Relaxed structures: P63/mmc Ru(10-11) on R-3 ZnSnF6(01-12)

4 cells of Ru(10-11) on 2 of ZnSnF6(01-12), with [1-210] along [01-1-1]; the film is strained by +2.8% and +1.6% in the plane and −1.4% along its normal. The learned potential PET-MAD placed the film on the substrate, for up to three pairs of terminations. DFT then relaxed up to 6 Å on each side of the interface, with the rest of the substrate held and the rest of the film rigid, and the same atoms of each slab alone.

The interface (F60Ru48Sn10Zn10), relaxed in r2SCAN+rVV10:
128
Lattice="0 5.4848 0 -10.0001 0 0 0 0 44.8" pbc="T T F"
F -6.791 4.758 7.021
F -1.791 4.758 7.021
F -9.153 0.159 8.33
F -4.153 0.159 8.33
F -8.511 2.898 8.273
F -3.511 2.898 8.273
Sn -7.523 4.571 8.765
Sn -2.523 4.571 8.765
Zn -9.989 1.805 8.966
Zn -4.989 1.805 8.966
F -5.963 3.456 9.347
F -0.963 3.456 9.347
F -6.631 0.788 9.359
F -1.631 0.788 9.359
F -8.174 4.374 10.638
F -3.174 4.374 10.638
F -9.212 1.616 10.781
F -4.212 1.616 10.781
F -6.593 2.421 12.019
F -1.593 2.421 12.019
F -5.874 5.192 12.014
F -0.874 5.192 12.014
Sn -5 1.39 12.57
Sn 0 1.39 12.57
Zn -7.5 4.132 12.57
Zn -2.5 4.132 12.57
F -8.391 0.372 13.112
F -3.391 0.372 13.112
F -9.13 3.082 13.117
F -4.13 3.082 13.117
F -5.739 1.165 14.393
F -0.739 1.165 14.393
F -6.761 3.894 14.429
F -1.761 3.894 14.429
F -8.37 1.977 15.705
F -3.37 1.977 15.705
F -9.109 4.687 15.71
F -4.109 4.687 15.71
Zn -5 0.927 16.252
Zn 0 0.927 16.252
Sn -7.5 3.669 16.252
Sn -2.5 3.669 16.252
F -5.891 2.651 16.794
F -0.891 2.651 16.794
F -6.63 5.361 16.799
F -1.63 5.361 16.799
F -9.261 0.689 18.111
F -4.261 0.689 18.111
F -8.239 3.444 18.075
F -3.239 3.444 18.075
F -6.609 1.481 19.392
F -1.609 1.481 19.392
F -5.87 4.256 19.387
F -0.87 4.256 19.387
Sn -5.001 0.461 19.923
Sn -0.001 0.461 19.924
Zn -7.497 3.202 19.941
Zn -2.497 3.202 19.943
F -9.117 2.133 20.499
F -4.121 2.138 20.492
F -8.408 4.914 20.48
F -3.412 4.909 20.482
F -5.764 0.23 21.737
F -0.757 0.241 21.743
F -6.756 2.937 21.819
F -1.763 2.966 21.832
F -3.359 0.994 23.064
F -9.057 3.803 23.088
F -8.37 1.004 23.196
F -4.041 3.808 23.2
Zn -5.011 0.006 23.569
Zn -0.028 5.441 23.577
Sn -7.467 2.728 23.653
Sn -2.461 2.679 23.663
F -0.873 1.612 24.234
F -5.887 1.65 24.23
F -6.516 4.389 24.234
F -1.511 4.324 24.306
F -3.353 2.319 25.364
F -8.347 2.628 25.396
Ru -3.394 1.91 27.535
Ru -8.397 3.265 27.534
Ru -8.416 0.521 27.552
Ru -3.418 4.653 27.554
Ru -5.668 0.526 27.825
Ru -0.672 1.89 27.832
Ru -5.67 3.286 27.833
Ru -0.67 4.647 27.824
Ru -2.276 0.538 29.421
Ru -7.262 1.905 29.428
Ru -2.264 3.268 29.427
Ru -7.28 4.638 29.418
Ru -9.576 0.529 29.769
Ru -4.578 1.903 29.766
Ru -9.579 3.272 29.765
Ru -4.576 4.645 29.77
Ru -6.07 0.533 31.486
Ru -1.073 1.899 31.485
Ru -6.074 3.276 31.485
Ru -1.069 4.642 31.485
Ru -3.362 0.531 31.824
Ru -8.366 1.902 31.824
Ru -3.365 3.273 31.824
Ru -8.362 4.644 31.823
Ru -9.895 0.531 33.478
Ru -4.895 1.902 33.478
Ru -9.895 3.273 33.478
Ru -4.895 4.644 33.478
Ru -7.194 0.531 33.821
Ru -2.194 1.902 33.821
Ru -7.194 3.273 33.821
Ru -2.194 4.644 33.821
Ru -3.711 0.529 35.536
Ru -8.711 1.9 35.536
Ru -3.711 3.271 35.536
Ru -8.711 4.643 35.536
Ru -1.014 0.53 35.861
Ru -6.014 1.901 35.861
Ru -1.014 3.272 35.861
Ru -6.014 4.643 35.861
Ru -7.629 0.53 37.477
Ru -2.629 1.902 37.477
Ru -7.629 3.273 37.477
Ru -2.629 4.644 37.477
Ru -4.869 0.53 37.769
Ru -9.869 1.902 37.769
Ru -4.869 3.273 37.769
Ru -9.869 4.644 37.769

The strained slab of P63/mmc Ru(10-11) alone (Ru48), relaxed in r2SCAN+rVV10:
48
Lattice="0 5.4848 0 -10.0001 0 0 0 0 24" pbc="T T F"
Ru -8.474 0.529 6.893
Ru -3.474 1.901 6.893
Ru -8.474 3.272 6.893
Ru -3.474 4.643 6.893
Ru -5.712 0.53 7.178
Ru -0.711 1.901 7.178
Ru -5.712 3.272 7.178
Ru -0.712 4.643 7.178
Ru -2.315 0.53 8.774
Ru -7.315 1.901 8.774
Ru -2.315 3.272 8.774
Ru -7.315 4.643 8.774
Ru -9.616 0.529 9.112
Ru -4.616 1.901 9.112
Ru -9.616 3.272 9.112
Ru -4.616 4.643 9.112
Ru -6.116 0.53 10.827
Ru -1.116 1.901 10.827
Ru -6.116 3.272 10.827
Ru -1.116 4.643 10.827
Ru -3.412 0.53 11.172
Ru -8.412 1.901 11.172
Ru -3.412 3.272 11.172
Ru -8.412 4.643 11.172
Ru -9.94 0.53 12.823
Ru -4.94 1.901 12.823
Ru -9.94 3.272 12.823
Ru -4.94 4.643 12.823
Ru -7.239 0.53 13.167
Ru -2.239 1.901 13.167
Ru -7.239 3.272 13.167
Ru -2.239 4.643 13.167
Ru -3.757 0.528 14.881
Ru -8.757 1.899 14.881
Ru -3.757 3.27 14.881
Ru -8.757 4.642 14.881
Ru -1.06 0.529 15.206
Ru -6.06 1.9 15.206
Ru -1.06 3.271 15.206
Ru -6.06 4.642 15.206
Ru -7.674 0.529 16.822
Ru -2.674 1.901 16.822
Ru -7.674 3.272 16.822
Ru -2.674 4.643 16.822
Ru -4.915 0.529 17.115
Ru -9.915 1.901 17.115
Ru -4.915 3.272 17.115
Ru -9.915 4.643 17.115
